Relaxed structures from a DFT study of CO adsorbed on bare Ir(111)

They can include metastable forms and reference structures, such as a clean host or a free molecule. Learned potentials proposed many of the starting structures, and made any amorphous part.

A slab (CIr64O), relaxed in rev-vdW-DF2 with the first 32 atoms held:
66
Lattice="10.9141 0 0 -5.4571 9.4519 0 0 0 24.156" pbc="T T F"
Ir 0 1.575 5.033
Ir 2.729 1.575 5.033
Ir 5.457 1.575 5.033
Ir 8.186 1.575 5.033
Ir -1.364 3.938 5.033
Ir 1.364 3.938 5.033
Ir 4.092 3.938 5.033
Ir 6.821 3.938 5.033
Ir -2.729 6.302 5.033
Ir 0 6.302 5.033
Ir 2.729 6.302 5.033
Ir 5.457 6.302 5.033
Ir -4.092 8.664 5.033
Ir -1.364 8.664 5.033
Ir 1.364 8.664 5.033
Ir 4.092 8.664 5.033
Ir 1.364 0.788 7.26
Ir 4.092 0.788 7.26
Ir 6.821 0.788 7.26
Ir 9.55 0.788 7.26
Ir 0 3.15 7.26
Ir 2.729 3.15 7.26
Ir 5.457 3.15 7.26
Ir 8.186 3.15 7.26
Ir -1.364 5.514 7.26
Ir 1.364 5.514 7.26
Ir 4.092 5.514 7.26
Ir 6.821 5.514 7.26
Ir -2.729 7.877 7.26
Ir 0 7.877 7.26
Ir 2.729 7.877 7.26
Ir 5.457 7.877 7.26
Ir 1.37 2.361 9.45
Ir 4.097 2.36 9.449
Ir 2.733 4.723 9.45
Ir 2.734 9.449 9.447
Ir -1.361 2.368 9.453
Ir 6.829 2.367 9.451
Ir -2.723 4.739 9.469
Ir 0 4.726 9.451
Ir 5.468 4.725 9.452
Ir -4.076 7.079 9.468
Ir -1.373 7.077 9.47
Ir 1.362 7.084 9.453
Ir 4.105 7.085 9.453
Ir -5.447 9.444 9.453
Ir -2.722 9.443 9.452
Ir 0 9.443 9.451
Ir 0.003 1.573 11.635
Ir 2.733 1.578 11.637
Ir 5.463 1.572 11.636
Ir 8.189 1.57 11.637
Ir -1.345 3.914 11.636
Ir 1.371 3.935 11.639
Ir 4.093 3.933 11.637
Ir 6.81 3.919 11.634
Ir 0.031 6.297 11.636
Ir 2.732 6.3 11.634
Ir 5.433 6.295 11.636
Ir -4.099 8.688 11.636
Ir -1.353 8.684 11.634
Ir 1.371 8.665 11.637
Ir 4.091 8.665 11.637
Ir -2.725 6.299 11.853
C -2.725 6.3 13.7
O -2.724 6.3 14.855

A slab (CIr64O), relaxed in vdW-DF2 with the first 32 atoms held:
66
Lattice="11.2731 0 0 -5.6365 9.7628 0 0 0 24.9504" pbc="T T F"
Ir 0 1.627 5.198
Ir 2.818 1.627 5.198
Ir 5.637 1.627 5.198
Ir 8.455 1.627 5.198
Ir -1.409 4.068 5.198
Ir 1.409 4.068 5.198
Ir 4.227 4.068 5.198
Ir 7.045 4.068 5.198
Ir -2.818 6.509 5.198
Ir 0 6.509 5.198
Ir 2.818 6.509 5.198
Ir 5.637 6.509 5.198
Ir -4.227 8.949 5.198
Ir -1.409 8.949 5.198
Ir 1.409 8.949 5.198
Ir 4.227 8.949 5.198
Ir 1.409 0.814 7.499
Ir 4.227 0.814 7.499
Ir 7.045 0.814 7.499
Ir 9.864 0.814 7.499
Ir 0 3.254 7.499
Ir 2.818 3.254 7.499
Ir 5.637 3.254 7.499
Ir 8.455 3.254 7.499
Ir -1.409 5.695 7.499
Ir 1.409 5.695 7.499
Ir 4.227 5.695 7.499
Ir 7.045 5.695 7.499
Ir -2.818 8.136 7.499
Ir 0 8.136 7.499
Ir 2.818 8.136 7.499
Ir 5.637 8.136 7.499
Ir -1.41 2.45 9.759
Ir 1.411 2.44 9.755
Ir 4.229 2.44 9.754
Ir 7.052 2.449 9.757
Ir -2.815 4.903 9.783
Ir -0.006 4.885 9.757
Ir 2.82 4.88 9.754
Ir 5.648 4.884 9.758
Ir -4.21 7.312 9.78
Ir -1.427 7.309 9.783
Ir 1.401 7.319 9.759
Ir 4.239 7.32 9.758
Ir -5.629 9.754 9.759
Ir -2.815 9.752 9.758
Ir -0.004 9.753 9.757
Ir 2.82 9.762 9.752
Ir 0.002 1.627 12.016
Ir 2.821 1.632 12.017
Ir 5.641 1.624 12.017
Ir 8.455 1.623 12.017
Ir -1.389 4.041 12.017
Ir 7.029 4.047 12.014
Ir 1.414 4.065 12.02
Ir 4.225 4.063 12.017
Ir 0.033 6.505 12.017
Ir 2.82 6.508 12.015
Ir 5.606 6.503 12.017
Ir -4.238 8.978 12.017
Ir -1.4 8.974 12.014
Ir 1.413 8.951 12.017
Ir 4.222 8.952 12.018
Ir -2.815 6.507 12.311
C -2.828 6.514 14.179
O -2.835 6.518 15.336

A slab (CIr64O), relaxed in RPBE with the first 32 atoms held:
66
Lattice="10.9911 0 0 -5.4956 9.5186 0 0 0 24.3264" pbc="T T F"
Ir 0 1.586 5.068
Ir 2.748 1.586 5.068
Ir 5.496 1.586 5.068
Ir 8.244 1.586 5.068
Ir -1.373 3.966 5.068
Ir 1.373 3.966 5.068
Ir 4.121 3.966 5.068
Ir 6.869 3.966 5.068
Ir -2.748 6.346 5.068
Ir 0 6.346 5.068
Ir 2.748 6.346 5.068
Ir 5.496 6.346 5.068
Ir -4.121 8.725 5.068
Ir -1.373 8.725 5.068
Ir 1.373 8.725 5.068
Ir 4.121 8.725 5.068
Ir 1.373 0.794 7.311
Ir 4.121 0.794 7.311
Ir 6.869 0.794 7.311
Ir 9.617 0.794 7.311
Ir 0 3.173 7.311
Ir 2.748 3.173 7.311
Ir 5.496 3.173 7.311
Ir 8.244 3.173 7.311
Ir -1.373 5.553 7.311
Ir 1.373 5.553 7.311
Ir 4.121 5.553 7.311
Ir 6.869 5.553 7.311
Ir -2.748 7.932 7.311
Ir 0 7.932 7.311
Ir 2.748 7.932 7.311
Ir 5.496 7.932 7.311
Ir -1.372 2.386 9.517
Ir 1.379 2.378 9.513
Ir 4.126 2.377 9.512
Ir 6.877 2.385 9.515
Ir -2.743 4.775 9.534
Ir -0.002 4.761 9.515
Ir 2.752 4.756 9.513
Ir 5.507 4.759 9.516
Ir -4.104 7.129 9.533
Ir -1.385 7.127 9.534
Ir 1.37 7.134 9.517
Ir 4.134 7.135 9.517
Ir -5.486 9.51 9.517
Ir -2.742 9.509 9.516
Ir 0 9.509 9.515
Ir 2.752 9.516 9.51
Ir 0.002 1.585 11.713
Ir 2.751 1.59 11.715
Ir 5.5 1.584 11.714
Ir 8.245 1.581 11.715
Ir -1.355 3.942 11.714
Ir 6.856 3.947 11.712
Ir 1.38 3.963 11.717
Ir 4.12 3.961 11.715
Ir 0.03 6.342 11.714
Ir 2.75 6.345 11.713
Ir 5.47 6.339 11.714
Ir -1.364 8.747 11.712
Ir 1.38 8.727 11.715
Ir 4.118 8.727 11.715
Ir -4.129 8.751 11.714
Ir -2.745 6.344 11.975
C -2.748 6.347 13.821
O -2.753 6.35 14.983
